Relaxed point defects in InGa3P4 (P-43m)

Each is one defect in a periodic cell, named by the atoms that it adds and removes. Nearby atoms may have rearranged, and its site needn't be the most stable one. Unless it was free, the lattice is the bulk crystal's, which may come from another functional.

One Ga vacancy (Ga23In8P32), relaxed in r2SCAN:
63
Lattice="11.133 0 0 0 11.133 0 11.133 11.133 11.133" pbc="T T T"
Ga 8.405 2.722 0.008
In 0.023 5.536 0.018
In 5.537 5.513 0.021
Ga 8.444 8.439 0.027
In 0.703 0.422 0.422
P 7.006 1.447 1.447
P 3.995 3.997 1.38
P 1.439 7.032 1.433
P 7.05 7.017 1.421
P 4.145 9.625 1.419
P 9.88 9.863 1.382
P 9.688 4.114 1.572
Ga 2.626 11.034 2.591
P 11.038 2.749 2.749
Ga 2.722 5.506 2.706
Ga 8.405 11.142 2.721
Ga 5.494 2.755 2.755
Ga 8.303 5.595 2.84
Ga 5.588 8.32 2.769
Ga 11.101 8.376 2.767
P 15.128 12.513 3.997
P 6.947 4.107 4.106
P 12.405 4.058 4.058
P 4.08 6.962 4.077
P 9.658 7.047 4.127
P 12.569 9.648 4.116
P 7.039 9.71 4.095
P 9.688 12.705 4.113
Ga 13.92 8.322 5.549
In 5.537 11.155 5.512
In 11.156 11.151 5.536
Ga 13.855 13.839 5.506
In 11.082 5.596 5.595
In 16.669 5.573 5.572
Ga 8.345 8.387 5.586
Ga 8.303 13.973 5.594
P 7.019 7.011 7.01
P 12.579 7.027 7.026
P 9.704 9.717 7.022
P 15.276 9.656 6.977
P 7.05 12.555 7.017
P 12.572 12.566 7.031
P 15.213 15.21 6.961
P 9.658 15.261 7.046
Ga 16.728 8.35 8.349
Ga 13.938 11.077 8.33
Ga 16.721 13.903 8.319
Ga 13.92 16.683 8.322
Ga 11.161 8.406 8.405
Ga 8.444 11.161 8.439
Ga 11.101 13.9 8.376
Ga 19.478 16.719 8.386
P 15.278 12.552 9.625
P 12.569 15.25 9.647
P 18.187 9.69 9.69
P 18.172 15.228 9.709
P 15.276 18.11 9.655
P 20.837 18.156 9.717
P 12.587 9.763 9.762
P 9.88 12.516 9.862
Ga 13.759 13.725 11.034
In 16.701 11.12 11.119
Ga 13.938 19.464 11.077
